Relaxed structures from a DFT study of these cases:
- W on Ga's site near the interface of amorphous Al2O3 on amorphous InGa3Zn2O8
- W on Ga's site with added H near the interface of amorphous Al2O3 on amorphous InGa3Zn2O8

They can include metastable forms and reference structures, such as a clean host or a free molecule. Learned potentials proposed many of the starting structures, and made any amorphous part.

A periodic cell (Al52Ga29HIn10O158WZn20, charge +1, net moment 1 μB), relaxed in r2SCAN:
271
Lattice="11 0 0 0 11 0 0 0 25.3497" pbc="T T T"
O 7.861 9.37 0.203
Ga 8.329 3.898 0.269
O 0.284 9.911 0.281
In 2.51 3.9 0.447
Zn 7.536 0.311 0.636
Zn 3.613 0.666 0.684
O 5.59 7.197 0.69
Ga 5.53 5.236 0.949
Ga 9.585 9.094 0.912
Ga 3.44 7.351 0.998
O 8.959 5.47 1.093
O 5.81 3.196 1.2
O 3.676 5.474 1.155
In 10.992 6.195 1.227
O 1.518 7.736 1.188
O 8.997 2.817 1.615
O 3.001 2.277 1.671
Zn 10.939 2.868 1.718
O 3.297 10.087 1.722
O 0.373 0.986 1.788
Zn 1.44 9.714 1.906
O 6.281 0.345 2.138
O 8.998 10.553 2.103
O 0.814 4.473 2.299
O 9.868 7.785 2.301
Ga 6.04 2.079 2.604
Zn 8.302 6.378 2.725
O 6.006 5.503 2.782
O 3.94 7.81 2.782
O 7.267 7.985 3.057
Ga 10.274 0.367 3.173
Zn 8.721 3.606 3.314
Ga 5.635 7.278 3.325
Ga 2.815 1.98 3.448
Ga 3.859 9.851 3.444
In 7.304 10.006 3.414
O 0.381 9.822 3.608
O 4.642 2.513 3.846
Zn 4.776 4.548 3.882
O 0.963 6.718 3.866
Ga 10.709 8.062 3.932
O 7.26 2.421 3.956
O 2.853 0.316 4.138
Ga 1.283 4.813 4.057
O 9.987 1.882 4.269
O 8.734 5.223 4.261
Zn 2.802 7.139 4.318
O 5.445 9.769 4.361
O 1.76 2.954 4.551
O 3.129 5.218 4.697
O 8.69 10.675 4.876
O 3.005 8.892 5.065
Zn 1.615 10.274 5.143
Ga 8.301 1.498 5.234
O 5.229 7.213 5.167
Ga 5.494 2.409 5.539
O 5.878 4.233 5.606
O 10.034 7.987 5.612
Zn 10.697 2.928 5.836
O 0.535 4.706 5.805
Ga 4.717 8.855 5.945
O 6.653 1.113 6.136
In 7.798 4.977 6.144
Zn 4.795 5.841 6.386
O 8.744 2.877 6.501
In 2.461 3.862 6.504
Zn 10.735 6.323 6.534
In 9.108 9.534 6.642
O 4.037 2.41 6.711
O 0.569 10.264 6.729
O 4.599 10.393 7.013
O 7.08 9.089 7.124
O 0.966 2.474 7.399
O 9.158 5.772 7.419
O 1.248 7.069 7.506
Ga 6.391 10.779 7.456
O 6.319 5.936 7.628
Zn 1.54 0.625 7.651
O 3.655 5.095 7.791
O 4.266 7.963 7.834
Ga 0.795 8.763 7.866
O 8.714 0.225 7.99
Ga 4.425 1.84 8.405
In 8.019 2.239 8.482
Zn 2.824 6.739 8.592
O 10.041 8.951 8.598
O 6.12 1.169 8.729
In 6.284 7.776 8.701
Ga 3.894 9.704 8.664
O 3.122 0.646 8.825
Ga 5.446 4.745 8.879
O 2.078 9.338 9.012
Ga 0.38 2.677 9.169
O 7.174 4.026 9.23
Zn 8.945 5.113 9.17
O 9.684 3.213 9.522
O 0.253 0.804 9.607
O 4.496 3.223 9.624
O 5.579 9.678 9.553
Ga 9.599 10.821 9.637
O 1.612 3.885 9.856
O 7.81 7.246 10.034
Ga 9.521 7.888 10.101
O 5.264 6.083 10.182
O 10.281 6.244 10.209
Zn 1.91 10.971 10.295
O 8.254 0.942 10.508
Zn 6.334 0.197 10.569
O 2.448 6.816 10.732
Ga 3.107 3.267 10.801
O 9.839 9.498 11.057
In 0.797 5.322 11.187
Zn 7.146 5.743 11.156
O 3.094 9.842 11.31
O 2.486 1.674 11.483
In 9.121 2.531 11.617
Ga 4.176 6.288 11.686
Ga 2.317 8.347 11.913
H 6.052 8.961 11.969
O 5.408 0.94 12.14
O 10.961 3.388 12.126
O 8.153 4.4 12.081
O 3.474 4.561 12.088
Zn 3.678 0.213 12.533
O 5.98 6.661 12.571
O 10.404 0.768 12.719
Ga 1.087 1.573 12.733
Ga 10.398 9.841 12.799
O 3.571 7.518 13.024
O 8.346 8.035 13.01
O 0.732 8.438 12.973
O 0.587 5.654 13.24
W 6.674 8.214 13.366
O 1.951 0.035 13.503
Ga 6.257 1.84 13.457
O 8.127 1.99 13.606
O 6.063 3.653 13.699
Zn 4.177 4.122 13.796
Al 7.845 4.189 13.802
Al 0.148 4.056 13.877
O 1.378 2.764 14.037
O 6.581 9.96 14.017
Al 0.678 7.102 14.203
O 9.694 10.066 14.492
O 9.499 4.046 14.587
Ga 9.388 0.943 14.702
O 7.494 5.678 14.79
Al 3.709 7.518 14.874
O 4.214 5.721 15.022
O 5.774 7.653 15.065
O 3.422 9.325 15.133
O 5.533 1.391 15.172
O 2.061 6.804 15.212
Al 2.062 10.489 15.161
O 10.325 7.302 15.277
O 3.314 3.449 15.518
Al 6.448 10.9 15.505
Al 5.874 5.812 15.663
Al 1.516 2.521 15.811
O 0.816 4.308 15.79
Al 2.519 5.144 15.83
Al 8.793 6.513 15.751
O 10.545 1.932 15.862
O 8.06 0.375 16.019
O 2.341 0.975 16.05
Al 9.988 9.003 15.954
O 0.718 9.658 16.031
O 8.309 8.23 16.129
Al 4.802 2.727 16.216
Al 9.83 3.583 16.384
O 5.848 4.153 16.5
O 5.752 9.767 16.607
Al 6.68 8.242 16.826
Al 4.085 9.337 16.815
O 9.022 5.198 16.935
O 8.142 2.881 16.977
O 4.039 7.607 16.969
O 6.712 6.412 17.193
Al 7.365 4.425 17.392
Al 8.016 1.241 17.578
O 2.613 5.298 17.576
O 4.374 1.968 17.701
O 2.921 10.217 17.652
O 1.614 2.603 17.752
Al 1.181 9.646 17.78
Al 2.745 1.046 17.933
Al 2.892 6.958 18.146
O 10.265 9.15 18.11
O 10.403 3.502 18.185
O 1.463 7.977 18.24
O 6.586 0.61 18.368
Al 1.273 4.352 18.376
O 9.458 0.868 18.506
Al 0.008 1.839 18.548
O 6.954 8.533 18.546
O 0.97 0.249 18.572
O 0.209 5.759 18.577
Al 9.559 5.083 18.953
Al 7.331 6.823 18.999
Al 10.829 7.459 18.979
O 7.594 4.796 19.101
O 9.08 6.878 19.092
Al 5.208 1.55 19.251
Al 9.555 10.297 19.359
Al 6.436 10.002 19.532
O 4.723 9.341 19.561
O 3.422 0.958 19.689
O 3.529 6.779 19.755
O 1.969 4.262 20.082
O 6.02 6.417 20.12
O 0.563 1.932 20.248
O 6.075 2.865 20.178
O 8.074 10.213 20.249
Al 1.095 0.181 20.477
O 5.707 0.423 20.633
Al 6.208 4.661 20.559
Al 4.955 7.835 20.579
O 2.176 9.748 20.59
O 9.892 4.728 20.668
O 0.258 7.497 20.702
Al 3.86 10.478 20.671
Al 3.03 5.504 20.844
O 10.553 10.34 20.775
Al 1.407 3.037 21.263
O 4.447 4.585 21.389
O 6.36 8.717 21.376
Al 1.803 8.177 21.543
Al 6.681 1.711 21.564
Al 0.138 5.83 21.568
O 8.362 2.381 21.943
O 1.891 6.268 21.947
O 3.686 8.206 21.86
Al 7.706 9.656 21.902
O 7.278 4.891 22.033
Al 8.954 4.231 22.105
O 1.092 0.447 22.271
O 2.774 2.462 22.276
O 0.501 3.992 22.401
O 3.969 10.922 22.494
Al 10.711 10.226 22.602
Al 4.22 3.396 22.684
O 9.181 9.091 22.729
O 7.103 0.152 22.78
O 9.847 5.989 22.81
O 5.711 2.474 22.863
O 0.903 8.865 23.038
Al 2.563 0.834 23.06
Al 6.65 5.776 23.439
O 5.078 6.395 23.378
Al 9.323 7.486 23.541
Al 4.274 7.905 23.47
Al 5.445 10.813 23.51
Al 8.756 1.728 23.559
O 10.066 0.56 23.908
O 9.336 3.602 23.923
O 7.643 7.138 24
Al 0.108 3.972 24.081
O 5.481 9.129 24.07
O 4.108 3.501 24.444
O 2.959 8.03 24.629
O 2.162 0.557 24.714
Al 5.755 2.592 24.769
O 6.706 4.607 24.824
Al 1.134 8.415 24.782
O 5.183 0.856 24.907
O 7.581 1.958 24.877
O 0.973 5.189 24.981
O 10.347 7.719 24.973
Al 6.646 8.205 25.049
O 0.591 2.618 25.111
Al 0.467 0.766 25.266

A periodic cell (Al52Ga29HIn10O158WZn20, charge +4), relaxed in r2SCAN:
271
Lattice="11 0 0 0 11 0 0 0 25.3497" pbc="T T T"
O 7.864 9.363 0.23
Ga 8.344 3.874 0.269
O 0.308 9.914 0.287
In 2.551 3.902 0.412
Zn 7.52 0.311 0.587
Zn 3.646 0.66 0.666
O 5.608 7.178 0.706
Ga 9.607 9.099 0.899
Ga 5.558 5.227 0.963
Ga 3.45 7.331 1.043
O 8.958 5.447 1.102
O 5.85 3.201 1.201
O 3.699 5.453 1.21
In 10.99 6.188 1.209
O 1.532 7.727 1.23
O 3.03 2.279 1.641
O 9.032 2.781 1.606
Zn 10.972 2.89 1.68
O 3.315 10.079 1.703
O 0.433 1.008 1.788
Zn 1.458 9.704 1.905
O 6.291 0.347 2.108
O 9.024 10.552 2.103
O 0.793 4.499 2.315
O 9.853 7.774 2.286
Ga 6.032 2.07 2.598
Zn 8.307 6.371 2.717
O 5.988 5.485 2.828
O 3.954 7.815 2.838
Ga 10.311 0.385 3.125
O 7.26 7.951 3.153
Zn 8.713 3.57 3.281
In 7.317 9.987 3.336
Ga 2.778 1.962 3.401
Ga 5.629 7.238 3.394
Ga 3.854 9.864 3.422
O 0.377 9.819 3.595
O 4.61 2.497 3.824
Zn 4.683 4.516 3.817
O 0.956 6.733 3.941
Ga 10.695 8.07 3.9
O 7.228 2.42 3.977
O 2.824 0.31 4.125
Ga 1.257 4.829 4.065
O 8.731 5.177 4.239
O 9.945 1.812 4.294
O 5.449 9.881 4.345
Zn 2.779 7.175 4.376
O 1.752 2.96 4.514
O 3.118 5.234 4.749
O 8.558 10.634 4.918
O 3.035 8.926 5.116
Zn 1.595 10.266 5.137
Ga 8.24 1.459 5.237
O 5.23 7.26 5.273
Ga 5.433 2.396 5.517
O 9.944 7.94 5.541
O 5.797 4.224 5.601
Zn 10.664 2.875 5.79
O 0.479 4.654 5.801
Ga 4.8 8.98 5.859
In 7.718 4.91 6.053
O 6.574 1.117 6.162
Zn 4.688 5.791 6.366
Zn 10.625 6.278 6.425
O 8.685 2.843 6.518
In 2.404 3.791 6.48
In 8.998 9.441 6.581
O 3.984 2.355 6.699
O 0.449 10.202 6.651
O 6.979 9.024 7.163
O 4.631 10.193 7.237
O 0.93 2.397 7.343
O 8.991 5.832 7.321
O 1.137 7.029 7.428
Ga 6.436 10.79 7.479
Zn 1.406 0.504 7.675
O 6.135 5.858 7.702
O 3.541 5.042 7.801
Ga 0.644 8.705 7.8
O 8.495 0.156 7.978
Ga 4.322 1.758 8.386
In 7.947 2.243 8.492
O 4.133 7.857 8.512
O 9.876 8.878 8.494
Zn 2.62 6.635 8.574
In 6.213 7.704 8.67
O 3.036 0.559 8.827
O 6.035 1.151 8.758
Ga 5.278 4.689 8.931
Ga 3.714 9.635 8.886
Zn 8.943 5.051 9.014
O 1.811 9.372 9.001
Ga 0.291 2.64 9.079
O 7.071 4.013 9.284
O 0.113 0.762 9.425
O 9.623 3.217 9.467
O 4.356 3.141 9.62
Ga 9.483 10.774 9.589
O 1.501 3.821 9.83
O 5.538 9.744 9.848
Ga 9.343 7.838 10.012
O 10.157 6.219 10.082
O 7.637 7.171 10.073
Zn 1.71 10.968 10.306
O 8.215 0.991 10.463
O 5.237 5.817 10.497
Zn 6.306 0.478 10.646
O 2.191 6.7 10.678
H 5.46 9.279 10.714
Ga 2.952 3.148 10.799
Zn 7.149 5.404 10.936
O 9.661 9.435 10.933
In 0.543 5.219 11.154
O 3.047 9.763 11.151
O 2.405 1.535 11.448
Ga 3.775 6.08 11.549
In 9.15 2.404 11.696
Ga 2.193 8.311 11.811
O 10.899 3.394 12.104
O 8.171 4.331 12.084
O 3.283 4.385 12.142
O 10.523 0.58 12.303
O 5.392 0.971 12.261
O 5.844 8.919 12.281
Zn 3.718 0.085 12.457
Ga 10.152 9.741 12.742
Ga 1.111 1.343 12.801
O 3.519 7.408 12.828
O 0.632 8.413 12.869
O 8.444 8.479 13.133
O 0.492 5.636 13.203
O 2.083 10.909 13.511
O 8.225 1.815 13.639
Ga 6.333 1.649 13.694
O 6.147 3.535 13.726
W 6.807 8.864 13.709
Al 0.113 4.012 13.844
Zn 4.294 4.062 13.754
Al 7.836 4.229 13.808
O 1.239 2.626 14.034
Al 0.624 7.097 14.138
O 6.716 10.536 14.335
O 9.853 10.231 14.534
O 9.47 4.005 14.57
O 7.479 5.75 14.734
Al 3.7 7.484 14.65
O 5.804 7.732 14.83
Ga 9.344 0.978 14.939
O 4.282 5.755 14.879
O 2.068 6.793 15.077
O 3.49 9.244 15.079
Al 2.153 10.456 15.199
O 10.314 7.374 15.251
O 5.542 1.549 15.414
O 3.286 3.506 15.454
O 0.788 4.312 15.715
Al 5.871 5.948 15.663
Al 8.763 6.609 15.718
Al 1.492 2.507 15.811
Al 2.488 5.162 15.763
O 2.365 0.986 16.038
O 10.563 1.964 15.996
O 8.305 8.386 16.029
Al 10.069 9.083 15.957
O 0.81 9.626 16.044
Al 6.424 0.277 16.27
O 8.199 0.397 16.288
Al 4.753 2.912 16.31
Al 9.898 3.69 16.374
O 5.837 4.318 16.545
O 5.776 9.715 16.694
Al 4.116 9.214 16.771
O 8.202 3.008 16.936
O 9.072 5.301 16.885
O 4.122 7.5 16.964
Al 6.853 8.364 17.011
O 6.815 6.557 17.138
Al 7.413 4.534 17.35
O 2.613 5.292 17.512
O 2.998 10.202 17.576
Al 8.164 1.463 17.715
O 1.615 2.626 17.733
O 4.269 2.15 17.773
Al 1.25 9.644 17.79
Al 2.76 1.056 17.919
O 6.516 0.932 18.025
Al 2.939 6.919 18.143
O 10.302 9.186 18.105
O 10.427 3.553 18.195
O 1.529 7.977 18.248
Al 1.319 4.36 18.392
O 1.03 0.26 18.548
Al 0.063 1.877 18.546
O 0.275 5.777 18.599
O 9.5 0.954 18.677
O 7.087 8.546 18.698
Al 9.624 5.108 18.965
Al 10.893 7.476 18.995
O 7.632 4.86 19.069
Al 7.41 6.8 19.084
O 9.15 6.898 19.106
Al 5.21 1.599 19.218
Al 9.581 10.308 19.392
O 4.74 9.252 19.625
O 3.472 0.904 19.665
O 3.557 6.728 19.765
Al 6.448 9.788 19.85
O 2.011 4.239 20.081
O 0.622 1.927 20.241
O 6.128 2.874 20.168
O 6.059 6.42 20.161
O 8.119 10.239 20.317
Al 1.12 0.176 20.469
O 5.837 0.425 20.49
Al 6.222 4.652 20.583
Al 4.922 7.75 20.64
O 2.179 9.717 20.568
Al 3.838 10.429 20.64
O 9.916 4.739 20.674
O 0.284 7.498 20.724
O 10.597 10.321 20.79
Al 3.043 5.472 20.864
Al 1.444 3.024 21.272
O 4.481 4.579 21.394
O 6.414 8.741 21.404
Al 6.737 1.7 21.542
Al 0.162 5.823 21.578
Al 1.814 8.161 21.564
O 8.408 2.375 21.942
O 3.688 8.191 21.897
O 7.312 4.885 22.036
O 1.913 6.25 21.959
Al 7.793 9.666 21.989
Al 8.987 4.222 22.107
O 1.146 0.439 22.26
O 2.816 2.456 22.275
O 0.526 3.98 22.395
O 4.032 10.925 22.435
Al 10.774 10.226 22.616
Al 4.262 3.382 22.678
O 7.112 0.145 22.782
O 5.747 2.455 22.84
O 9.882 5.97 22.834
O 9.248 9.085 22.781
Al 2.619 0.824 23.041
O 0.952 8.863 23.061
O 5.123 6.409 23.349
Al 6.687 5.77 23.443
Al 4.283 7.892 23.508
Al 5.467 10.806 23.506
Al 8.82 1.753 23.563
Al 9.362 7.464 23.563
O 10.116 0.568 23.906
O 9.372 3.596 23.932
O 7.672 7.141 24.006
Al 0.141 3.979 24.074
O 5.494 9.125 24.081
O 4.157 3.513 24.435
O 2.206 0.54 24.693
O 2.981 7.999 24.672
Al 5.794 2.599 24.752
O 6.727 4.6 24.822
Al 1.167 8.406 24.802
O 5.216 0.859 24.896
O 7.614 1.964 24.863
O 1.006 5.191 24.983
O 10.381 7.71 24.99
O 0.64 2.622 25.101
Al 6.658 8.191 25.056
Al 0.516 0.769 25.253

A periodic cell (Al52Ga29HIn10O158WZn20, charge +4), relaxed in r2SCAN:
271
Lattice="11 0 0 0 11 0 0 0 25.3497" pbc="T T T"
O 7.914 9.4 0.244
Ga 8.356 3.905 0.299
O 0.343 9.96 0.347
In 2.569 3.941 0.447
Zn 7.635 0.353 0.632
Zn 3.669 0.684 0.708
O 5.621 7.221 0.697
Ga 9.643 9.127 0.934
Ga 5.581 5.271 0.955
O 8.985 5.478 1.104
Ga 3.485 7.373 1.059
O 5.88 3.215 1.224
O 3.727 5.493 1.227
In 0.015 6.227 1.223
O 1.567 7.77 1.251
O 9.048 2.794 1.616
O 3.047 2.313 1.661
Zn 10.98 2.929 1.744
O 3.335 10.158 1.804
O 0.481 1.05 1.858
Zn 1.495 9.718 1.974
O 6.305 0.311 2.064
O 9.064 10.583 2.138
O 0.817 4.545 2.324
O 9.883 7.792 2.301
Ga 6.029 2.023 2.58
Zn 8.327 6.378 2.736
O 6.024 5.51 2.808
O 3.998 7.874 2.837
O 7.281 7.984 3.121
Ga 10.356 0.394 3.179
Zn 8.673 3.534 3.305
Ga 2.751 1.923 3.401
Ga 5.658 7.258 3.386
In 7.328 10.014 3.356
Ga 3.885 9.914 3.523
Zn 4.716 4.447 3.714
O 0.403 9.829 3.671
O 4.61 2.422 3.804
Ga 10.719 8.077 3.918
O 7.241 2.312 3.957
O 1.019 6.786 3.955
Ga 1.312 4.881 4.062
O 2.777 0.314 4.217
O 8.711 5.154 4.232
O 9.96 1.813 4.327
Zn 2.849 7.216 4.371
O 5.491 9.989 4.433
O 1.764 2.99 4.483
O 3.179 5.251 4.646
O 8.568 10.617 4.96
O 5.278 7.307 5.243
O 3.137 8.938 5.172
Ga 8.264 1.444 5.272
Zn 1.63 10.168 5.256
Ga 5.421 2.335 5.503
O 5.801 4.152 5.502
O 9.878 7.875 5.497
Zn 10.626 2.974 5.784
O 0.532 4.702 5.794
Ga 4.904 9.02 5.961
In 7.697 4.93 6.053
Zn 4.681 5.744 6.157
O 6.624 1.195 6.279
In 2.417 3.695 6.431
O 8.707 2.867 6.499
Zn 10.654 6.3 6.462
In 8.927 9.318 6.563
O 3.97 2.238 6.683
O 0.571 10.04 6.832
O 6.874 8.967 7.087
O 0.907 2.408 7.3
O 9.011 5.824 7.31
O 4.698 10.303 7.343
O 6.144 5.791 7.495
O 1.119 7.101 7.477
Ga 6.514 10.789 7.533
O 3.556 5.006 7.614
Zn 1.332 0.545 7.658
O 8.442 0.121 7.927
Ga 0.574 8.669 8.118
Ga 4.28 1.554 8.354
In 7.906 2.247 8.433
Zn 2.685 6.562 8.429
O 4.043 8.002 8.38
O 9.716 8.874 8.514
In 6.127 7.558 8.583
Ga 5.219 4.571 8.696
O 2.926 0.365 8.844
O 6.007 1.057 8.883
Ga 0.245 2.637 9.045
Zn 8.839 5.145 9.047
Ga 3.941 9.697 9.111
O 6.992 3.979 9.186
O 0.039 0.77 9.276
O 4.294 3.061 9.447
O 9.589 3.289 9.393
Ga 9.462 10.743 9.518
O 1.541 3.698 9.81
O 1.178 9.152 9.768
O 7.608 7.055 9.927
O 5.074 5.902 10.009
O 5.82 9.578 9.96
O 10.137 6.271 10.115
Ga 9.243 7.846 10.068
Zn 1.623 0.035 10.447
O 8.277 1.028 10.392
O 2.228 6.499 10.385
Zn 6.434 0.424 10.744
Ga 3.051 3.119 10.796
H 5.68 9.071 10.776
Zn 6.901 5.429 10.887
In 0.574 5.156 10.997
O 9.385 9.477 10.964
O 3.328 9.637 10.974
Ga 2.023 8.257 11.207
Ga 3.867 6.092 11.394
O 2.665 1.499 11.487
In 9.058 2.547 11.54
O 8.12 4.377 11.933
O 0.232 0.316 11.972
O 10.856 3.333 11.981
O 3.524 4.391 12.054
O 5.591 0.731 12.427
O 5.857 6.289 12.386
Ga 10.404 9.786 12.488
O 3.042 7.301 12.586
O 0.63 8.347 12.574
Zn 4.091 10.472 12.629
Ga 1.568 1.167 12.925
O 7.768 8.438 12.926
O 0.571 5.472 13.07
O 5.032 8.729 13.285
O 8.236 1.607 13.433
W 6.424 7.59 13.574
Ga 6.367 1.821 13.671
Al 0.045 3.887 13.681
Zn 4.532 4.513 13.73
Al 7.881 4.485 13.664
O 2.477 10.78 13.715
O 6.292 3.663 13.808
Al 0.774 7.018 13.79
O 1.088 2.469 14.057
O 9.853 10.252 14.233
Al 3.554 7.616 14.263
O 9.411 3.948 14.444
O 7.759 6.116 14.373
O 4.682 6.28 14.684
Ga 9.235 0.938 14.836
O 10.427 7.414 14.844
O 2.097 6.684 14.938
O 3.409 3.862 15.302
O 3.439 9.02 15.331
O 5.516 1.658 15.372
O 6.294 7.893 15.443
Al 10.224 9.075 15.523
Al 2.316 10.427 15.459
Al 8.947 6.72 15.579
O 0.649 4.221 15.691
Al 2.217 5.12 15.768
Al 1.183 2.399 15.854
O 10.376 1.925 16.007
O 2.322 1.096 16.067
O 0.741 9.739 16.102
O 8.004 0.464 16.155
O 8.739 8.416 16.242
Al 4.715 3.109 16.253
Al 9.795 3.747 16.31
Al 5.455 6.368 16.312
Al 6.238 0.513 16.489
O 5.727 4.562 16.65
O 9.079 5.385 16.71
O 5.769 9.882 16.762
O 8.113 3.13 16.868
Al 7.107 8.574 16.902
Al 4.194 9.124 16.953
Al 7.41 4.724 17.335
O 6.946 6.61 17.338
O 4.295 7.384 17.274
O 2.508 5.303 17.497
O 2.956 10.24 17.455
Al 8.222 1.562 17.616
O 4.282 2.215 17.696
O 1.533 2.68 17.748
Al 2.736 1.137 17.92
Al 1.158 9.668 17.892
O 6.577 1.138 18.108
O 10.339 3.589 18.203
Al 2.887 6.867 18.24
O 1.566 7.985 18.226
Al 1.253 4.385 18.467
O 10.454 9.221 18.506
O 1.062 0.34 18.593
O 9.487 0.963 18.634
Al 0.021 1.926 18.621
O 7.172 8.717 18.645
O 0.235 5.812 18.656
O 7.696 4.851 19.094
Al 9.594 5.128 19.1
Al 7.435 6.945 19.085
Al 10.886 7.529 19.102
Al 5.204 1.716 19.233
O 9.158 6.92 19.25
Al 9.575 10.377 19.513
O 3.495 0.977 19.62
O 4.737 9.291 19.585
O 3.529 6.743 19.845
Al 6.46 9.851 19.851
O 2.013 4.29 20.132
O 6.075 6.483 20.13
O 6.113 2.935 20.22
O 0.608 1.998 20.291
O 8.096 10.349 20.393
Al 1.115 0.24 20.531
O 5.791 0.469 20.487
Al 6.27 4.718 20.579
Al 4.923 7.793 20.642
O 2.191 9.792 20.585
Al 3.871 10.511 20.636
O 9.981 4.729 20.767
O 0.351 7.505 20.808
O 10.565 10.481 20.919
Al 3.054 5.501 20.964
Al 1.468 3.058 21.333
O 4.517 4.633 21.425
O 6.417 8.781 21.379
Al 6.74 1.734 21.565
Al 1.846 8.222 21.625
Al 0.218 5.842 21.684
O 3.713 8.264 21.914
O 8.412 2.413 21.974
Al 7.785 9.703 22.029
O 7.335 4.947 22.051
O 1.962 6.292 22.079
Al 8.989 4.257 22.162
O 1.182 0.528 22.313
O 2.872 2.497 22.289
O 4.05 10.971 22.446
O 0.607 4.03 22.475
Al 4.303 3.438 22.707
Al 10.786 10.309 22.698
O 7.099 0.186 22.797
O 9.252 9.129 22.816
O 5.775 2.499 22.873
O 9.901 6.003 22.893
Al 2.661 0.878 23.089
O 0.982 8.948 23.106
O 5.14 6.458 23.344
Al 6.702 5.82 23.462
Al 4.311 7.944 23.525
Al 5.472 10.854 23.534
Al 8.837 1.793 23.592
Al 9.38 7.511 23.597
O 10.132 0.611 23.968
O 9.394 3.622 23.957
O 7.688 7.186 24.028
Al 0.16 4.009 24.133
O 5.532 9.17 24.089
O 4.181 3.569 24.463
O 2.23 0.577 24.734
O 3.015 8.066 24.696
Al 5.806 2.626 24.779
O 6.746 4.639 24.837
Al 1.2 8.467 24.841
O 5.19 0.911 24.901
O 7.627 1.989 24.885
O 1.033 5.231 25.014
O 10.417 7.762 25.011
Al 6.69 8.245 25.084
O 0.654 2.657 25.159
Al 0.553 0.812 25.322
